Relaxed surfaces of Sc2Se3O9 (P63/m)

Miller indices refer to the conventional cell with roughly a = 8.1 Å, c = 7.7 Å. A slab's termination, or an adsorbate's site, needn't be the most stable one. Unless it was free, the lattice is the bulk crystal's, which may come from another functional.

A (10-11) slab (54 O, 12 Sc and 18 Se atoms), relaxed in r2SCAN+rVV10:
84
Lattice="8.0183 0 0 4.0092 10.3105 0 0 0 30.4104" pbc="T T F"
O 3.315 8.497 7.248
Se 11.046 10.141 7.631
O 9.388 10.152 7.9
O 4.244 5.106 8.044
O 5.174 2.645 8.468
Sc 3.845 7.023 8.484
Se 5.562 4.256 8.75
O 6.744 9.69 8.775
Sc 4.011 1.006 8.921
O 2.351 2.21 9.042
O 5.627 7.371 9.196
O 11.669 10.219 9.213
O 10.374 7.047 9.779
Se 6.701 8.479 9.935
Se 1.308 3.024 10.066
O 5.269 4.437 10.413
O 4.351 0.588 10.818
O 2.311 4.093 10.893
O 5.706 9.11 11.154
Sc 4.021 10.237 11.165
O 1.034 1.839 11.306
Se 10.148 7.282 11.443
O 10.55 8.896 11.628
O 6.571 1.393 11.898
Sc 3.993 4.358 11.965
O 3.553 6.511 12.031
Se 4.965 0.968 12.346
O 4.292 2.474 12.644
O 7.771 4.176 12.572
Se 7.1 5.696 12.823
Sc 8.047 2.282 13.223
O 0.444 0.151 13.305
O 5.495 5.262 13.28
O 2.988 4.74 13.87
O 5.4 8.1 14.01
Se 5.78 9.734 14.136
Sc 4.048 6.624 14.165
O 7.746 6.15 14.309
O 10.392 7.739 14.326
O 1.69 2.509 14.351
O 6.636 2.167 14.669
Se 2.7 3.603 15.13
Se 9.328 8.621 15.28
O 5.392 10.057 15.742
O 9.654 4.485 16.085
O 4.282 6.074 16.101
O 10.338 9.715 16.06
Sc 7.98 5.6 16.245
Se 6.248 2.49 16.274
O 6.627 4.124 16.4
O 9.039 7.484 16.541
O 7.574 1.763 17.105
O 6.532 6.962 17.13
Sc 3.981 9.943 17.188
Se 4.928 6.528 17.587
O 4.256 8.048 17.839
O 7.735 9.75 17.766
Se 3.053 0.946 18.064
O 8.475 5.713 18.379
Sc 8.035 7.867 18.445
O 1.448 0.52 18.513
O 1.477 3.328 18.782
Se 9.897 4.942 18.968
O 6.985 0.074 19.104
Sc 8.006 1.987 19.246
O 6.321 3.115 19.256
O 9.716 8.131 19.517
O 3.667 1.326 19.592
O 6.759 7.787 19.998
Se 10.719 9.2 20.345
Se 5.326 3.745 20.475
O 9.672 5.177 20.632
O 8.377 2.005 21.197
O 6.4 4.853 21.214
O 9.676 10.014 21.368
Sc 4.008 0.908 21.489
O 5.283 2.534 21.635
Se 6.465 7.969 21.66
Sc 8.182 5.201 21.926
O 6.853 9.579 21.943
O 7.783 7.118 22.367
O 2.639 2.072 22.51
Se 0.981 2.083 22.779
O 8.713 3.727 23.162

A (10-10) slab (36 O, 8 Sc and 12 Se atoms), relaxed in r2SCAN+rVV10:
56
Lattice="7.6214 0 0 0 8.0183 0 0 0 30.4864" pbc="T T F"
O 5.716 0.324 7.741
Se 5.716 6.833 8.317
O 4.405 6.78 9.493
O 7.027 6.78 9.493
O 4.376 1.679 10.129
O 7.056 1.679 10.129
Se 5.716 2.689 10.082
Se 1.905 5.028 10.253
O 1.905 6.715 10.72
Sc 0.193 7.982 10.8
Sc 3.618 7.982 10.8
O 0.601 4.488 11.157
O 3.209 4.488 11.157
O 1.905 1.054 11.648
O 5.716 3.15 11.759
O 5.716 5.575 12.643
O 4.409 7.818 12.628
O 7.023 7.818 12.628
Sc 4.148 4.08 12.891
Sc 7.284 4.08 12.891
Se 1.905 1.371 13.352
Se 5.716 7.099 13.414
O 0.598 2.411 13.504
O 3.212 2.411 13.504
O 0.59 5.443 14.085
O 3.221 5.443 14.085
O 5.716 3.613 14.365
Se 1.905 5.777 15.08
Se 5.716 2.241 15.406
O 1.905 4.405 16.121
O 4.401 2.576 16.401
O 7.031 2.576 16.401
O 4.409 5.607 16.982
O 7.023 5.607 16.982
Se 1.905 0.919 17.072
Se 5.716 6.647 17.134
Sc 0.337 3.938 17.596
Sc 3.474 3.938 17.596
O 1.905 2.443 17.843
O 0.598 0.2 17.858
O 3.213 0.2 17.858
O 1.905 4.868 18.727
O 5.716 6.965 18.839
O 4.412 3.53 19.329
O 7.02 3.53 19.329
Sc 4.003 0.036 19.687
Sc 7.429 0.036 19.687
O 5.716 1.303 19.766
Se 5.716 2.99 20.233
Se 1.905 5.33 20.404
O 0.565 6.339 20.357
O 3.245 6.339 20.357
O 0.595 1.238 20.994
O 3.216 1.238 20.994
Se 1.905 1.186 22.169
O 1.905 7.694 22.746

A (11-22) slab (72 O, 16 Sc and 24 Se atoms), relaxed in r2SCAN+rVV10 with the first 42 atoms held:
112
Lattice="11.0625 0 0 0 13.8882 0 0 0 27.377" pbc="T T F"
O 5.197 4.089 11.53
O 1.518 10.357 11.579
O 3.356 12.243 11.641
Se 1.421 2.045 11.671
O 1.058 7.793 12.016
O 8.391 1.645 12.113
O 4.357 1.21 12.329
O 2.677 5.734 12.286
O 9.706 5.299 12.502
O 5.976 13.039 12.599
Se 5.613 4.899 12.944
O 3.678 8.589 12.974
O 5.516 10.475 13.036
O 1.837 2.855 13.085
O 9.027 12.678 13.147
Se 5.334 8.766 13.21
O 10.741 9.626 13.327
O 7.004 4.089 13.431
Sc 1.83 9.259 13.442
Sc 7.361 11.573 13.442
Se 4.995 0.223 13.531
Se 10.196 13.665 13.846
Sc 7.829 2.315 13.935
Sc 2.298 4.629 13.935
O 8.187 9.799 13.946
O 4.45 4.263 14.05
O 6.164 1.21 14.23
Se 9.857 5.122 14.167
O 9.675 3.413 14.341
O 2.291 11.033 14.292
O 0.45 5.299 14.403
Se 9.577 8.989 14.433
O 9.214 0.849 14.778
O 5.485 8.589 14.875
O 10.834 12.678 15.048
O 1.451 8.154 15.091
O 6.8 12.243 15.264
O 3.071 6.095 15.361
O 0.772 1.645 15.736
Se 2.707 11.843 15.706
O 2.61 3.531 15.798
O 9.993 9.799 15.847
O 9.416 9.267 7.061
O 0.595 10.672 7.266
Se 11.052 9.092 7.504
O 3.454 12.903 7.536
O 5.807 9.745 7.746
Sc 7.784 9.651 8.163
Sc 2.193 11.518 8.168
Se 4.831 13.686 8.216
O 3.244 9.874 8.369
Se 4.666 9.048 8.815
O 8.314 11.403 8.869
O 4.117 1.035 9.08
O 10.976 8.979 9.191
O 7.519 8.166 9.378
O 5.283 12.574 9.423
O 9.187 6.218 9.796
O 1.492 12.293 9.833
O 6.562 1.802 10.197
O 8.544 3.527 10.209
O 5.003 9.749 10.308
Se 8.234 1.879 10.433
O 0.862 5.707 10.381
Se 8.661 12.062 10.395
O 2.605 2.652 10.63
Se 8.079 7.14 10.637
Sc 4.627 2.285 10.688
Sc 10.197 4.63 10.713
O 9.973 11.152 10.881
O 0.05 2.864 11.118
Se 2.027 6.689 11.071
Sc 10.73 9.276 11.185
Sc 5.221 11.605 11.158
O 7.386 11.313 11.283
O 9.038 8.234 11.502
Se 1.696 12.069 11.502
Se 2.432 1.819 15.875
O 6.152 5.654 15.875
O 7.805 2.575 16.094
Sc 9.97 2.283 16.219
Sc 4.461 4.612 16.192
Se 2.101 7.199 16.306
O 4.078 11.024 16.259
O 5.218 2.736 16.496
Se 7.111 6.749 16.74
Sc 4.994 9.259 16.664
O 1.523 11.236 16.747
Sc 10.564 11.603 16.689
Se 6.957 12.009 16.944
Se 6.53 1.826 16.982
O 3.266 8.182 16.996
O 10.187 4.139 17.069
O 6.647 10.361 17.168
O 8.629 12.086 17.18
O 2.636 1.595 17.544
O 6.004 7.671 17.581
O 9.908 1.314 17.954
O 7.672 5.722 17.999
O 4.215 4.909 18.186
O 0.011 12.853 18.297
O 6.877 2.485 18.508
Se 10.525 4.84 18.562
O 0.884 4.014 19.008
Se 10.36 0.202 19.161
Sc 1.935 2.371 19.209
Sc 7.406 4.237 19.214
O 9.384 4.143 19.631
O 0.675 0.985 19.841
Se 4.139 4.797 19.873
O 3.534 3.217 20.111
O 5.774 4.621 20.316

A (21-31) slab (90 O, 20 Sc and 30 Se atoms), relaxed in r2SCAN+rVV10 with the first 78 atoms held:
140
Lattice="11.0625 0 0 3.4671 15.4579 0 0 0 30.4293" pbc="T T F"
Se 2.542 0.569 11.664
Sc 9.232 10.039 11.795
O 6.425 2.525 11.963
Sc 6.046 0.556 12.209
O 2.391 2.137 12.254
Se 9.361 1.563 12.413
O 9.825 13.855 12.353
O 8.198 0.289 12.485
O 12.496 12.739 12.548
O 7.567 9.279 12.649
O 1.568 4.876 12.741
O 10.617 8.627 12.726
O 4.618 4.224 12.817
O 10.752 0.763 12.918
O 3.987 13.214 12.981
Se 2.824 11.94 13.053
O 5.827 15.105 13.113
O 9.794 11.366 13.212
Sc 6.139 12.946 13.257
O 5.76 10.977 13.503
Sc 2.953 3.464 13.671
O 8.945 2.462 13.772
Se 6.398 9.459 13.845
Se 9.643 12.933 13.802
O 10.01 5.374 13.882
Se 8.354 5.505 14.146
Se 11.599 8.978 14.102
O 7.987 13.064 14.066
O 5.585 0.518 14.176
Sc 3.982 14.974 14.277
O 12.237 7.461 14.444
Sc 11.858 5.491 14.69
O 8.203 7.072 14.736
O 1.107 3.333 14.835
Se 4.11 6.498 14.895
O 3.778 2.217 15.029
O 2.947 5.224 14.967
O 13.378 14.214 15.131
O 7.379 9.811 15.222
O 5.367 13.562 15.207
O 10.43 9.159 15.298
O 5.501 5.699 15.4
Se 5.168 1.417 15.535
O 6.332 2.691 15.463
O 8.172 4.583 15.594
O 1.076 0.843 15.693
Sc 8.484 2.424 15.739
O 8.104 0.455 15.985
Sc 8.764 8.399 16.152
Se 0.925 2.411 16.283
O 3.694 7.397 16.254
Se 12.21 14.395 16.327
O 4.759 10.309 16.364
O 10.332 2.541 16.547
Se 3.104 10.44 16.627
Se 6.348 13.914 16.584
O 11.396 5.454 16.657
Sc 6.326 4.452 16.758
O 6.986 12.396 16.926
Sc 6.607 10.427 17.172
O 2.952 12.008 17.217
O 6.919 8.268 17.316
O 8.759 10.159 17.448
Se 9.922 11.433 17.376
O 9.59 7.152 17.511
O 4.661 3.692 17.613
O 7.711 3.039 17.689
O 13.191 14.747 17.704
O 5.18 14.094 17.78
O 12.144 7.627 17.944
O 11.313 10.634 17.881
Se 10.98 6.353 18.016
O 2.921 9.518 18.076
O 6.888 5.778 18.175
Sc 3.233 7.359 18.22
O 2.854 5.39 18.467
Sc 3.514 13.334 18.634
Se 6.737 7.346 18.765
O 12.3 6.853 6.794
Se 2.514 7.258 7.681
O 11.733 12.327 7.718
O 3.538 5.85 7.834
Se 12.544 13.596 8.373
Se 10.913 10.459 9.19
O 1.938 6.997 9.401
O 11.382 14.436 9.356
O 12.514 9.967 9.455
O 5.298 11.541 9.526
Sc 3.353 5.314 9.721
Sc 3.395 10.962 9.802
O 13.277 12.793 9.777
Se 6.866 12.145 9.88
O 3.991 9.034 9.967
O 10.231 9.118 10.117
O 4.809 3.906 10.238
O 1.674 4.275 10.214
O 7.8 10.866 10.462
O 10.616 11.561 10.498
Sc 11.831 7.858 10.764
O 4.302 6.618 10.977
Sc 11.45 13.361 11.04
O 10.988 6.085 11.129
O 6.555 13.017 11.301
O 4.22 0.433 11.423
Se 11.581 4.525 11.404
Se 4.022 8.212 11.452
Se 5.789 4.082 11.609
O 3.277 11.002 11.747
O 2.372 8.204 11.92
O 10.374 15.169 18.509
O 9.469 12.371 18.682
Se 3.49 3.834 18.82
Se 8.76 3.39 19.025
O 5.059 7.483 19.006
Se 8.724 15.162 18.977
O 6.191 10.357 19.129
O 9.353 1.83 19.3
Sc 12.359 10.013 19.39
O 4.977 1.297 19.452
Sc 8.511 0.057 19.666
O 13.193 11.812 19.932
O 4.946 12.507 19.968
O 7.605 3.64 20.215
O 4.47 4.009 20.191
O 13.578 14.255 20.312
Se 5.88 11.229 20.549
O 8.755 14.34 20.462
Sc 9.351 12.411 20.627
Sc 5.926 2.601 20.709
O 10.531 10.58 20.652
O 7.448 11.832 20.904
O 7.341 0.919 21.028
O 11.295 13.406 20.974
O 12.427 8.938 21.073
Se 12.896 12.914 21.239
Se 11.265 9.777 22.056
O 5.741 2.065 22.595
Se 6.765 0.658 22.748
O 12.075 11.046 22.711
O 8.041 1.063 23.635

A (11-21) slab (54 O, 12 Sc and 18 Se atoms), relaxed in r2SCAN+rVV10 with the first 38 atoms held:
84
Lattice="11.0625 0 0 2.3447 10.8112 0 0 0 28.9942" pbc="T T F"
O 7.368 7.496 11.921
O 2.859 5.974 12.224
O 4.144 8.817 12.3
Sc 7.642 0.215 12.565
O 11.115 2.155 12.75
O 9.888 5.86 12.696
Sc 2.298 7.8 12.881
O 8.141 10.01 13.146
O 7.081 2.042 13.222
O 2.572 0.519 13.525
Se 2.988 2.123 13.812
O 11.695 7.317 13.917
O 2.304 9.687 13.984
Se 10.526 6.147 14.225
O 10.812 10.273 14.248
Sc 4.455 9.54 14.339
Se 7.232 3.204 14.427
O 8.887 3.499 14.443
O 11.508 4.744 14.448
O 3.683 7.505 14.546
O 6.303 8.751 14.551
Se 7.959 9.045 14.567
O 4.379 1.976 14.746
Sc 10.735 2.71 14.655
Se 4.664 6.102 14.769
O 1.825 2.562 15.01
O 3.496 4.932 15.077
Se 12.203 10.126 15.182
O 10.274 0.919 15.469
O 7.05 2.24 15.848
O 8.11 10.208 15.772
Sc 1.83 4.449 16.113
O 4.076 10.094 16.244
O 5.303 6.389 16.298
Sc 5.204 1.223 16.429
O 11.047 3.432 16.694
O 12.331 6.276 16.77
O 7.823 4.753 17.073
O 7.412 8.937 6.761
O 5.75 6.938 7.52
Se 7.357 7.608 7.657
Sc 4.933 7.258 9.281
O 6.925 8.252 9.336
O 3.124 6.313 9.586
O 4.101 9.082 9.697
O 10.335 7.324 9.979
Se 11.06 8.811 10.151
O 8.183 5.58 10.307
O 12.141 4.993 10.559
Se 2.759 5.132 10.741
O 5.614 5.954 10.689
Sc 10.187 5.377 10.791
O 9.71 3.385 10.871
O 9.678 9.66 10.946
Sc 7.622 9.136 10.976
Se 4.322 10.041 11.05
O 5.992 10.298 11.098
Se 10.491 1.932 11.19
O 12.145 8.626 11.414
O 9.18 0.885 11.482
Se 7.069 5.844 11.534
O 3.667 0.553 17.512
Se 8.122 6.405 17.46
O 3.045 3.623 17.58
Se 4.7 10.317 17.804
O 9.198 1.951 17.897
Se 10.869 2.209 17.945
O 5.513 2.59 18.048
Sc 7.568 3.113 18.018
O 5.48 8.864 18.123
Sc 5.004 6.873 18.203
O 9.576 6.296 18.305
Se 12.432 7.117 18.254
O 3.05 7.256 18.435
O 7.008 6.669 18.687
Se 4.13 3.438 18.843
O 4.856 4.926 19.015
O 11.09 3.168 19.298
O 12.067 5.937 19.408
O 8.266 3.998 19.659
Sc 10.258 4.991 19.713
Se 7.833 4.641 21.337
O 9.441 5.312 21.474
O 7.779 3.312 22.233

A (11-21) slab (90 O, 20 Sc and 30 Se atoms), relaxed in r2SCAN+rVV10 with the first 38 atoms held:
140
Lattice="11.0625 0 0 2.3447 10.8112 0 0 0 36.0906" pbc="T T F"
O 10.274 0.919 15.469
O 7.05 2.24 15.848
O 8.11 10.208 15.772
Sc 1.83 4.449 16.113
O 4.076 10.094 16.244
O 5.303 6.389 16.298
Sc 5.204 1.223 16.429
O 11.047 3.432 16.694
O 12.331 6.276 16.77
O 7.823 4.753 17.073
Se 8.239 6.357 17.36
O 3.538 0.74 17.465
O 5.21 3.11 17.532
O 2.655 3.696 17.796
Se 4.715 10.381 17.774
Sc 7.361 2.962 17.887
Se 12.482 7.438 17.975
O 3.076 7.732 17.991
O 5.696 8.978 17.996
O 6.589 0.928 18.095
O 9.209 2.174 18.1
Se 10.865 2.468 18.115
Sc 4.923 6.944 18.203
O 9.629 6.21 18.294
Se 9.915 10.336 18.317
O 7.075 6.796 18.558
O 8.747 9.166 18.625
Se 4.046 3.549 18.73
O 4.462 5.153 19.017
O 11.016 3.631 19.321
O 12.3 6.474 19.396
Sc 7.081 8.683 19.661
O 6.982 3.517 19.793
O 10.553 10.623 19.846
Sc 10.455 5.457 19.978
O 5.235 7.666 20.243
O 6.519 10.509 20.318
O 2.011 8.987 20.621
O 7.904 8.672 7.102
O 5.888 6.884 7.51
Se 7.526 7.335 7.907
O 3.005 6.44 9.13
Sc 4.91 7.242 9.193
O 6.909 7.985 9.517
O 4.221 9.107 9.676
O 11.649 5.868 9.934
Se 2.214 5.485 10.258
Se 10.694 8.816 10.308
O 7.893 5.289 10.495
O 9.554 7.563 10.54
O 5.32 5.883 10.664
O 9.528 10.02 10.76
O 10.065 3.435 10.871
Sc 9.883 5.435 10.858
Se 4.519 10.091 11
Sc 7.726 8.73 11.188
Se 10.662 1.917 11.289
O 6.177 10.022 11.268
Se 6.668 5.579 11.633
O 2.424 6.362 11.71
O 11.614 8.887 11.737
O 9.298 1.055 11.786
O 7.097 7.118 12.24
O 3.967 9.018 12.259
Sc 7.826 0.018 12.662
O 11.405 2.242 12.775
O 9.981 5.878 12.768
Sc 2.154 7.945 12.838
O 8.427 9.599 13.128
O 6.971 1.718 13.283
O 2.609 0.524 13.606
Se 3.005 2.14 13.835
O 11.772 7.29 14.102
O 2.299 9.702 14.06
Se 7.208 3.024 14.323
O 8.871 3.303 14.262
Se 10.565 6.152 14.321
Sc 4.463 9.528 14.328
O 3.706 7.489 14.42
O 10.825 10.144 14.435
O 11.502 4.725 14.495
O 6.321 8.783 14.517
Sc 10.762 2.688 14.65
Se 7.984 8.936 14.677
O 4.397 2.027 14.774
Se 4.677 6.096 14.752
O 1.849 2.57 15.048
O 3.472 4.959 15.039
Se 12.26 10.106 15.314
Se 2.37 10.611 20.776
O 10.435 7.336 21.042
O 8.812 4.947 21.051
Se 7.608 3.81 21.338
O 7.888 7.879 21.316
Se 4.301 0.97 21.414
Sc 12.585 7.218 21.44
O 5.964 1.123 21.574
O 11.845 5.181 21.596
O 8.579 2.417 21.67
O 3.804 10.574 21.655
Sc 7.822 0.378 21.762
Se 1.719 3.754 21.77
O 3.413 6.603 21.829
Se 5.077 6.882 21.768
O 9.986 0.204 22.031
O 11.575 2.616 21.989
Se 9.28 7.766 22.256
O 9.675 9.383 22.485
O 5.314 8.188 22.807
O 3.858 0.308 22.963
Sc 10.131 1.961 23.252
O 2.304 4.028 23.322
O 11.943 7.664 23.315
Sc 4.459 9.888 23.429
O 8.317 0.888 23.831
O 5.188 2.788 23.85
O 2.987 8.851 24.305
O 0.671 1.019 24.354
O 9.861 3.544 24.38
Se 5.617 4.327 24.458
Se 12.686 7.989 24.801
O 8.452 10.695 24.823
Sc 4.558 1.176 24.902
Se 10.111 10.626 25.09
Sc 2.402 4.471 25.233
O 2.219 6.471 25.22
O 5.101 10.698 25.33
O 6.964 4.023 25.427
O 2.73 2.343 25.55
O 4.392 4.617 25.596
Se 1.591 1.09 25.783
Se 10.071 4.421 25.833
O 11.698 4.038 26.156
O 8.064 0.799 26.415
O 5.376 1.921 26.573
Sc 7.375 2.664 26.898
O 9.28 3.466 26.961
Se 4.759 2.571 28.184
O 6.396 3.022 28.58
O 4.381 1.234 28.988

A (21-32) slab (90 O, 20 Sc and 30 Se atoms), relaxed in r2SCAN+rVV10 with the first 84 atoms held:
140
Lattice="11.0625 0 0 -0.5612 17.7467 0 0 0 29.5072" pbc="T T F"
O 10.729 5.019 11.6
O 4.175 6.572 11.607
O 8.116 3.318 11.721
O 9.495 1.067 11.836
O 8.747 16.187 11.841
Se 9.915 17.394 11.773
O 6.982 10.418 11.855
Sc 10.267 3.102 12.039
O 1.053 2.287 12.09
O 5.561 3.839 12.097
O 1.238 13.394 12.058
Se 2.708 2.572 12.164
Se 0.082 6.534 12.202
Sc 10.455 12.282 12.424
Sc 7.081 15.506 12.76
Se 6.952 3.508 12.983
Se 4.326 7.47 13.021
O 1.473 6.203 13.087
Sc 7.829 6.94 13.145
O 5.982 7.755 13.095
O 5.235 14.394 13.126
O 8.602 8.974 13.349
O 8.789 11.601 13.343
O -0.509 17.37 13.329
Se 7.62 10.394 13.411
O 9.981 6.724 13.463
O 2.859 3.47 13.577
O 7.368 5.022 13.584
O 2.011 15.612 13.761
O 6.519 17.164 13.768
Se 1.758 10.241 13.935
O 10.46 13.91 13.882
O 9.888 3.264 14.017
O 0.59 9.033 14.003
O 0.777 11.66 13.997
O 4.144 6.241 14.22
Sc 1.55 13.695 14.201
O 3.397 12.879 14.251
Se 5.053 13.165 14.325
O 7.906 14.432 14.258
Se 2.427 17.126 14.363
Sc 2.298 5.128 14.586
Sc 9.987 8.353 14.921
Se 9.297 14.101 15.144
Se 7.232 0.316 15.182
O 3.818 16.796 15.249
O 8.887 0.601 15.256
O 8.141 7.24 15.287
Sc 10.174 17.532 15.307
O 0.445 1.82 15.51
O 0.632 4.448 15.505
O 2.397 10.216 15.49
Se 10.526 3.24 15.573
O 1.263 17.317 15.625
O 5.204 14.063 15.739
O 9.713 15.615 15.746
O 4.917 8.458 15.923
O 9.425 10.011 15.93
O 2.304 6.757 16.044
Se 4.664 3.087 16.096
O 3.496 1.879 16.164
O 3.683 4.506 16.159
O 1.17 13.857 16.178
O 6.303 5.726 16.413
Sc 4.455 6.541 16.362
O 10.812 7.278 16.42
O 6.488 16.834 16.381
Se 7.959 6.011 16.487
Se 5.333 9.973 16.525
Sc 4.643 15.721 16.748
Sc 1.83 1.199 17.083
Se 1.14 6.947 17.306
Se 9.576 10.909 17.344
O 11.047 0.086 17.449
O 6.724 9.642 17.41
O 0.17 11.194 17.418
Sc 2.018 10.379 17.468
O 5.303 3.063 17.652
O 2.79 12.413 17.672
Se 1.809 13.833 17.734
O 2.977 15.04 17.666
O 4.169 10.163 17.786
O 8.11 6.909 17.9
O 1.556 8.461 17.907
O 4.817 14.188 6.841
O 3.039 12.161 7.13
Se 4.651 12.729 7.49
O 0.291 11.257 8.795
Sc 2.103 12.226 8.865
O 4.105 13.106 9.213
O 6.786 8.228 9.471
O 9.186 9.953 9.518
O 7.316 12.283 9.511
O 1.304 13.991 9.524
O 6.098 5.669 9.613
Se 7.474 6.695 9.57
O 5.197 10.452 9.628
Se -0.205 9.988 9.794
Sc 7.231 10.199 9.895
Se 8.09 13.703 9.94
O 2.659 10.748 10.162
Sc 4.661 4.893 10.762
O 2.985 3.726 10.916
Se 4.127 10.407 10.922
Sc 4.755 13.678 10.996
O 6.765 14.362 10.966
Se 1.51 14.758 11
O 9.243 13.271 11.066
O 8.043 6.693 11.166
O 3.183 14.918 11.167
O -0.142 10.678 11.349
O 4.446 11.882 11.759
O 7.839 1.599 17.748
O 1.364 2.802 18.158
O 4.242 6.788 18.341
O 8.54 16.309 18.341
O 3.042 0.21 18.441
Se 10.214 16.47 18.508
O 4.958 16.865 18.542
Sc 6.968 17.55 18.512
Se 8.158 3.074 18.585
O 9.3 9.755 18.591
Sc 7.624 8.587 18.745
O 9.626 2.733 19.345
Sc 5.053 3.281 19.612
Se 3.634 17.524 19.567
Se 1.428 3.492 19.713
O 7.087 3.029 19.88
Se 4.811 6.786 19.937
O 6.187 7.811 19.894
O 4.969 1.197 19.996
O 3.098 3.528 19.989
O 5.499 5.252 20.036
O 10.42 17.237 19.983
O 8.18 0.375 20.294
Sc 10.182 1.254 20.642
O 0.931 2.223 20.713
Se 7.634 0.751 22.017
O 9.246 1.32 22.377
O 6.907 17.039 22.666
